Relaxed structures from a DFT study of interstitial O in a stack of monoclinic ZrO2(010) between TiN(001) electrodes

They can include metastable forms and reference structures, such as a clean host or a free molecule. Learned potentials proposed many of the starting structures, and made any amorphous part.

A periodic cell (N60O113Ti60Zr56, net moment 0.8 μB), relaxed in HSE06:
289
Lattice="10.6607 0 0 3.6445 10.1684 0 0.1102 0.0105 29.9772" pbc="T T T"
Ti 9.701 1.46 0.04
Ti 5.602 2.404 0.01
Ti 1.39 3.232 0.024
N 8.266 6.124 0.02
Ti 4.511 9.026 0.005
Ti 3.168 0.64 0.079
N 7.621 1.92 0.094
Ti 7.943 4.024 0.129
N 5.905 4.427 0.073
Ti 3.847 4.851 0.069
N 12.388 5.268 0.085
Ti 6.211 6.538 0.056
Ti 12.694 7.296 0.076
N 10.649 7.798 0.076
Ti 8.582 8.161 0.074
N 6.501 8.676 0.074
Ti 10.912 10.01 0.108
Ti 10.027 3.562 2.047
Ti 5.257 0.191 2.12
N 3.174 0.626 2.085
Ti 1.103 1.029 2.12
N 9.7 1.465 2.098
N 5.557 2.322 2.099
Ti 3.486 2.764 2.129
N 1.427 3.153 2.094
N 7.961 4.009 2.119
N 3.805 4.858 2.119
Ti 12.384 5.279 2.147
N 10.327 5.692 2.101
N 6.198 6.545 2.108
Ti 4.127 6.958 2.144
N 12.716 7.389 2.114
Ti 10.655 7.795 2.14
N 8.58 8.248 2.117
Ti 6.507 8.672 2.136
N 4.433 9.087 2.073
Ti 13.012 9.525 2.051
N 10.962 9.933 2.138
Ti 7.631 1.901 2.17
Ti 5.883 4.425 2.155
Ti 8.268 6.141 2.165
N 5.239 0.198 4.206
Ti 3.159 0.616 4.153
N 1.106 1.034 4.194
Ti 9.711 1.457 4.199
N 7.63 1.885 4.224
Ti 5.555 2.324 4.245
N 3.489 2.732 4.2
Ti 1.4 3.162 4.24
N 10.018 3.575 4.225
Ti 7.971 3.992 4.215
N 5.878 4.424 4.226
Ti 3.801 4.853 4.209
N 12.398 5.269 4.23
N 8.263 6.118 4.226
Ti 6.192 6.537 4.219
N 4.126 6.968 4.205
Ti 12.709 7.406 4.216
N 10.646 7.814 4.237
Ti 8.585 8.237 4.216
N 6.506 8.668 4.207
Ti 4.409 9.098 4.219
N 13.03 9.509 4.217
Ti 10.993 9.931 4.224
Ti 10.339 5.669 4.261
Ti 4.118 6.99 6.25
Ti 5.232 0.194 6.272
N 3.17 0.606 6.313
Ti 1.103 1.042 6.269
N 9.693 1.455 6.325
Ti 7.616 1.848 6.282
N 5.561 2.3 6.336
Ti 3.498 2.693 6.261
N 1.421 3.152 6.323
N 7.944 3.986 6.305
Ti 5.888 4.436 6.341
N 3.814 4.847 6.296
Ti 12.408 5.284 6.349
N 10.333 5.692 6.325
Ti 8.28 6.116 6.281
N 6.197 6.551 6.3
N 12.713 7.39 6.316
N 8.57 8.238 6.316
Ti 6.519 8.659 6.292
N 4.438 9.093 6.303
N 10.952 9.926 6.321
Ti 10 3.587 6.414
Ti 10.627 7.813 6.358
Ti 13.023 9.491 6.387
Ti 1.517 3.049 8.345
Ti 3.867 4.873 8.32
Ti 6.201 6.568 8.347
N 4.128 6.977 8.324
Ti 4.505 9.081 8.344
N 5.229 0.181 8.374
Ti 3.192 0.615 8.439
N 1.097 1.063 8.372
Ti 9.668 1.444 8.368
N 7.608 1.842 8.421
Ti 5.513 2.244 8.392
N 3.491 2.714 8.357
Ti 7.899 3.958 8.35
Ti 10.247 5.673 8.354
N 8.273 6.094 8.354
Ti 12.81 7.433 8.357
Ti 8.488 8.29 8.354
Ti 10.898 9.979 8.351
N 5.88 4.425 8.46
N 12.431 5.29 8.485
N 10.615 7.803 8.494
N 6.502 8.662 8.479
N 10.004 3.56 8.555
N 13.056 9.517 8.551
O 3 0.491 10.389
O 1.411 3.254 10.438
O 3.901 4.858 10.373
O 6.24 6.564 10.38
O 4.491 9.047 10.417
O 11.048 9.79 10.439
O 7.871 3.769 10.513
O 8.445 8.237 10.526
O 9.464 1.481 10.62
O 5.653 2.422 10.571
O 10.498 5.629 10.631
O 12.613 7.476 10.601
Zr 9.863 3.61 10.724
Zr 5.899 4.589 10.673
Zr 2.041 5.36 10.679
Zr 10.358 7.784 10.664
Zr 13.265 9.517 10.813
Zr 6.428 8.519 11.003
Zr 7.223 1.511 11.299
Zr 1.841 1.543 11.588
O 0.507 0.402 12.624
O 10.862 3.068 12.608
O 5.517 4.726 12.719
O 12.295 9.97 12.685
O 6.041 0.548 12.789
O 2.46 5.301 12.752
O 5.402 7.588 12.763
O 10.545 7.658 12.754
O 6.794 9.833 12.752
O 8.308 5.234 12.906
O 2.871 2.391 13.031
O 8.018 2.477 12.983
Zr 9.734 1.447 13.673
Zr 4.2 6.099 13.725
Zr 4.442 1.189 13.819
Zr 9.469 6.356 13.966
Zr 1.509 3.864 14.125
Zr 6.982 4.139 14.075
Zr 10.882 9.31 14.091
Zr 5.555 9.062 14.218
O 5 2.869 14.762
O 3.856 7.894 14.756
O 9.129 8.136 14.796
O 10.891 5.366 15.037
O 10.347 2.844 15.058
O 8.699 0.37 15.213
O 2.891 5.215 15.228
O 5.516 5.367 15.22
O 0.733 0.218 15.334
O 3.394 0.262 15.307
O 6.037 0.314 15.391
O 8.167 5.392 15.408
O 11.859 8.029 15.52
O 2.272 2.817 15.628
O 7.537 2.935 15.677
O 6.549 7.98 15.653
Zr 13.605 9.078 16.25
Zr 4.036 3.835 16.308
Zr 9.277 3.861 16.431
Zr 8.294 9.091 16.408
Zr 11.976 6.3 16.733
Zr 2.032 1.136 16.842
Zr 7.357 1.197 16.825
Zr 6.626 6.252 16.809
O 2.975 7.344 17.393
O 3.825 2.18 17.514
O 8.309 7.348 17.477
O 9.084 2.227 17.579
O 10.511 4.905 17.74
O 5.16 4.849 17.794
O 4.254 9.931 17.827
O 2.487 4.882 17.882
O 12.255 9.948 17.877
O 9.582 9.955 17.89
O 7.832 4.866 17.976
O 6.92 9.944 17.974
O 1.1 2.268 18.211
O 10.971 7.328 18.19
O 6.435 2.259 18.276
O 5.652 7.277 18.278
Zr 3.886 6.209 18.904
Zr 9.265 6.229 18.945
Zr 10.096 1.125 18.976
Zr 4.752 1.138 19.069
Zr 6.504 3.978 19.419
Zr 11.866 3.991 19.396
Zr 5.721 8.994 19.422
Zr 11.008 9.069 19.381
O 3.951 7.959 20.012
O 4.793 2.879 20.133
O 10.137 2.88 20.086
O 9.266 7.951 20.075
O 2.594 5.339 20.41
O 10.605 5.355 20.447
O 0.874 0.234 20.457
O 6.212 0.248 20.531
O 8.844 0.26 20.478
O 5.23 5.339 20.489
O 7.933 5.367 20.475
O 3.555 0.176 20.59
O 2.145 2.832 20.79
O 11.944 7.974 20.786
O 7.423 2.877 20.862
O 6.631 7.932 20.908
Zr 9.153 3.939 21.496
Zr 3.762 3.979 21.542
Zr 13.686 8.979 21.45
Zr 8.448 8.803 21.687
Zr 2.131 1.112 21.999
Zr 6.427 6.224 22.044
Zr 7.341 1.233 22.101
Zr 11.763 6.372 22.114
O 2.914 7.274 22.52
O 3.737 2.293 22.726
O 9.055 2.277 22.73
O 10.198 7.627 22.767
O 4.196 9.919 22.938
O 10.368 4.861 22.954
O 7.867 7.337 23.039
O 9.472 10.098 23.039
O 2.36 4.764 23.111
O 5.012 4.837 23.085
O 7.662 4.817 23.086
O 1.004 2.238 23.31
O 5.265 7.302 23.344
O 12.131 10.052 23.408
O 6.806 10.108 23.479
O 6.405 2.333 23.585
Zr 10.131 1.172 24.092
Zr 9.139 5.986 24.086
Zr 4.721 1.308 24.239
Zr 3.585 6.213 24.194
O 11.906 6.933 24.313
Zr 10.697 8.872 24.418
Zr 5.436 8.885 24.516
Zr 12.002 3.74 24.693
Zr 6.251 4.229 24.676
O 0.678 0.144 25.529
O 5.708 0.051 25.62
O 10.31 2.537 25.594
O 4.96 2.892 25.581
O 10.577 4.916 25.596
O 7.836 5.299 25.626
O 5.111 5.574 25.615
O 9.599 7.374 25.559
O 3.856 7.729 25.552
O 2.46 2.305 25.741
O 2.472 5.214 25.798
O 6.766 8.334 25.856
O 11.864 8.761 26.082
Zr 11.638 6.603 26.364
Zr 7.824 7.075 26.844
Zr 1.324 0.978 27.281
Zr 3.729 3.019 27.312
Zr 4.37 6.73 27.307
Zr 10.193 3.686 27.442
Zr 5.488 0.206 27.669
Zr 12.937 9.449 27.726
O 3.316 0.864 27.832
O 9.994 1.344 27.894
O 1.494 3.053 27.941
O 10.472 5.671 27.922
O 12.991 7.303 27.895
O 4.421 9.142 27.935
O 5.517 2.244 28.018
O 3.954 4.87 28.036
O 6.264 6.592 28.001
O 8.701 8.395 28.034
O 11.063 10.149 28.09
N 10.111 3.601 29.847
N 1.235 1.03 29.942
N 4.247 6.975 29.935
N 13.106 9.493 29.908
N 5.343 0.224 29.964
N 3.596 2.784 29.96
Ti 10.411 5.752 29.96

A periodic cell (N60O112Ti60Zr56, net moment 0.8 μB), relaxed in HSE06:
288
Lattice="10.6607 0 0 3.6445 10.1684 0 0.1102 0.0105 29.9772" pbc="T T T"
Ti 9.698 1.463 0.04
Ti 5.602 2.405 0.011
Ti 1.388 3.236 0.024
N 8.263 6.126 0.02
Ti 4.508 9.024 0.006
Ti 3.164 0.64 0.079
N 7.619 1.922 0.096
Ti 7.941 4.026 0.129
N 5.903 4.429 0.073
Ti 3.846 4.855 0.068
N 12.386 5.269 0.083
Ti 6.207 6.54 0.054
Ti 12.694 7.296 0.076
N 10.646 7.8 0.076
Ti 8.578 8.163 0.075
N 6.498 8.676 0.073
Ti 10.911 10.008 0.111
Ti 10.025 3.564 2.047
Ti 5.254 0.191 2.121
N 3.172 0.627 2.086
Ti 1.102 1.031 2.12
N 9.699 1.466 2.098
N 5.556 2.323 2.099
Ti 3.485 2.765 2.127
N 1.425 3.154 2.094
N 7.959 4.011 2.119
N 3.803 4.859 2.118
Ti 12.382 5.279 2.147
N 10.325 5.693 2.101
N 6.196 6.546 2.108
Ti 4.125 6.959 2.146
N 12.715 7.39 2.114
Ti 10.653 7.796 2.14
N 8.578 8.249 2.118
Ti 6.505 8.674 2.137
N 4.431 9.088 2.074
Ti 13.011 9.526 2.051
N 10.96 9.935 2.14
Ti 7.629 1.902 2.171
Ti 5.881 4.426 2.155
Ti 8.266 6.142 2.166
N 5.237 0.199 4.206
Ti 3.158 0.617 4.152
N 1.105 1.034 4.193
Ti 9.71 1.459 4.2
N 7.629 1.886 4.224
Ti 5.554 2.325 4.245
N 3.488 2.733 4.199
Ti 1.399 3.163 4.24
N 10.017 3.576 4.225
Ti 7.969 3.993 4.215
N 5.877 4.425 4.226
Ti 3.8 4.853 4.209
N 12.397 5.269 4.23
N 8.262 6.119 4.226
Ti 6.19 6.537 4.22
N 4.125 6.969 4.205
Ti 12.708 7.406 4.217
N 10.644 7.815 4.237
Ti 8.584 8.238 4.216
N 6.505 8.669 4.207
Ti 4.407 9.098 4.218
N 13.029 9.51 4.218
Ti 10.992 9.932 4.224
Ti 10.338 5.67 4.261
Ti 4.117 6.991 6.25
Ti 5.231 0.195 6.272
N 3.17 0.607 6.313
Ti 1.102 1.043 6.269
N 9.693 1.456 6.326
Ti 7.615 1.848 6.282
N 5.56 2.301 6.337
Ti 3.497 2.693 6.261
N 1.42 3.152 6.323
N 7.943 3.986 6.305
Ti 5.887 4.436 6.341
N 3.813 4.848 6.296
Ti 12.407 5.283 6.349
N 10.332 5.693 6.325
Ti 8.28 6.116 6.281
N 6.196 6.552 6.3
N 12.712 7.391 6.316
N 8.57 8.238 6.316
Ti 6.519 8.66 6.292
N 4.437 9.093 6.303
N 10.952 9.927 6.322
Ti 9.999 3.588 6.414
Ti 10.627 7.813 6.358
Ti 13.023 9.493 6.387
Ti 1.517 3.049 8.345
Ti 3.867 4.872 8.32
Ti 6.2 6.567 8.346
N 4.128 6.977 8.323
Ti 4.505 9.08 8.344
N 5.229 0.181 8.374
Ti 3.192 0.615 8.439
N 1.097 1.063 8.373
Ti 9.667 1.442 8.368
N 7.608 1.842 8.421
Ti 5.512 2.244 8.392
N 3.491 2.714 8.357
Ti 7.898 3.958 8.35
Ti 10.247 5.674 8.354
N 8.273 6.094 8.354
Ti 12.81 7.436 8.357
Ti 8.488 8.291 8.355
Ti 10.898 9.979 8.351
N 5.88 4.425 8.46
N 12.431 5.291 8.485
N 10.615 7.803 8.494
N 6.502 8.662 8.478
N 10.004 3.561 8.555
N 13.056 9.517 8.552
O 3.001 0.489 10.389
O 1.412 3.254 10.437
O 3.902 4.858 10.374
O 6.241 6.562 10.38
O 4.493 9.04 10.416
O 11.05 9.79 10.438
O 7.872 3.769 10.514
O 8.447 8.237 10.526
O 9.46 1.482 10.616
O 5.653 2.422 10.57
O 10.499 5.63 10.631
O 12.615 7.477 10.601
Zr 9.863 3.611 10.723
Zr 5.9 4.588 10.674
Zr 2.042 5.361 10.679
Zr 10.361 7.785 10.665
Zr 13.271 9.52 10.821
Zr 6.43 8.517 11.004
Zr 7.224 1.51 11.297
Zr 1.843 1.543 11.585
O 0.496 0.403 12.603
O 10.865 3.069 12.609
O 5.521 4.722 12.721
O 12.294 9.969 12.685
O 6.042 0.546 12.79
O 2.464 5.299 12.751
O 5.417 7.581 12.765
O 10.547 7.656 12.755
O 6.791 9.835 12.754
O 8.312 5.23 12.91
O 2.874 2.39 13.028
O 8.021 2.473 12.983
Zr 9.735 1.447 13.672
Zr 4.205 6.093 13.725
Zr 4.444 1.189 13.819
Zr 9.473 6.352 13.969
Zr 1.513 3.861 14.124
Zr 6.985 4.134 14.081
Zr 10.884 9.309 14.092
Zr 5.568 9.05 14.224
O 3.858 7.892 14.744
O 5.007 2.868 14.76
O 9.133 8.133 14.798
O 10.9 5.364 15.034
O 10.353 2.84 15.06
O 8.704 0.365 15.212
O 2.898 5.21 15.225
O 5.523 5.365 15.225
O 0.743 0.213 15.325
O 3.405 0.256 15.309
O 6.045 0.31 15.393
O 8.173 5.386 15.412
O 11.857 8.025 15.53
O 2.282 2.811 15.624
O 7.542 2.926 15.68
O 6.558 7.975 15.664
Zr 13.611 9.074 16.244
Zr 4.043 3.833 16.31
Zr 9.277 3.85 16.435
Zr 8.31 9.091 16.415
Zr 11.988 6.296 16.732
Zr 2.043 1.132 16.836
Zr 7.363 1.18 16.836
Zr 6.637 6.247 16.816
O 3.001 7.33 17.366
O 3.831 2.176 17.518
O 8.336 7.345 17.487
O 9.088 2.217 17.583
O 10.515 4.908 17.735
O 5.167 4.846 17.796
O 4.267 9.924 17.818
O 2.495 4.87 17.871
O 12.266 9.935 17.875
O 9.587 9.952 17.893
O 7.84 4.861 17.98
O 6.928 9.941 17.977
O 1.1 2.265 18.197
O 6.441 2.256 18.28
O 5.664 7.274 18.284
O 11.042 7.308 18.252
Zr 3.884 6.207 18.898
Zr 9.285 6.224 18.948
Zr 10.11 1.107 18.967
Zr 4.766 1.133 19.07
Zr 6.508 3.976 19.421
Zr 11.873 3.981 19.386
Zr 5.731 8.998 19.419
Zr 11.065 9.055 19.435
O 3.933 7.965 19.99
O 4.801 2.876 20.14
O 10.142 2.865 20.084
O 9.346 7.928 20.109
O 8.854 0.167 20.445
O 0.898 0.251 20.444
O 2.596 5.333 20.393
O 10.617 5.346 20.441
O 6.235 0.23 20.549
O 5.233 5.343 20.487
O 7.941 5.362 20.476
O 3.574 0.175 20.597
O 2.15 2.832 20.783
O 7.426 2.862 20.86
O 6.663 7.926 20.886
Zr 9.152 3.926 21.49
Zr 3.76 3.984 21.538
Zr 13.716 8.963 21.453
Zr 8.47 8.803 21.685
Zr 2.127 1.122 22.001
Zr 6.424 6.234 22.04
Zr 7.319 1.24 22.134
Zr 11.727 6.378 22.092
O 2.847 7.262 22.454
O 3.728 2.304 22.732
O 9.046 2.273 22.726
O 10.208 7.657 22.744
O 10.335 4.862 22.949
O 7.865 7.343 23.045
O 4.18 9.942 22.951
O 2.344 4.772 23.104
O 7.638 4.821 23.086
O 4.996 4.857 23.08
O 9.445 10.105 23.056
O 0.995 2.254 23.305
O 5.218 7.338 23.289
O 6.784 10.126 23.497
O 12.101 10.092 23.468
O 6.379 2.343 23.585
Zr 10.124 1.18 24.101
Zr 9.121 5.976 24.092
Zr 3.555 6.232 24.171
Zr 4.691 1.316 24.256
O 11.906 6.95 24.311
Zr 10.686 8.88 24.426
Zr 5.419 8.891 24.512
Zr 12.005 3.743 24.692
Zr 6.232 4.241 24.674
O 0.675 0.15 25.536
O 3.835 7.743 25.534
O 5.691 0.06 25.628
O 10.316 2.545 25.601
O 4.956 2.908 25.59
O 10.576 4.921 25.591
O 7.826 5.293 25.63
O 5.098 5.602 25.592
O 9.586 7.373 25.555
O 2.469 2.306 25.738
O 2.471 5.228 25.788
O 6.746 8.32 25.85
O 11.843 8.758 26.098
Zr 11.633 6.608 26.361
Zr 7.816 7.077 26.845
Zr 1.322 0.977 27.288
Zr 3.726 3.021 27.323
Zr 4.363 6.736 27.291
Zr 10.192 3.691 27.442
Zr 5.485 0.207 27.675
Zr 12.931 9.45 27.731
O 3.314 0.862 27.836
O 9.99 1.344 27.896
O 1.493 3.055 27.94
O 10.468 5.673 27.921
O 12.993 7.302 27.892
O 4.418 9.139 27.933
O 5.516 2.245 28.022
O 3.955 4.876 28.029
O 6.254 6.59 27.998
O 8.694 8.395 28.034
O 11.06 10.156 28.095
N 10.109 3.604 29.847
N 1.233 1.03 29.94
N 4.245 6.977 29.939
N 13.104 9.493 29.909
N 5.341 0.225 29.967
N 3.594 2.786 29.957
Ti 10.409 5.754 29.96
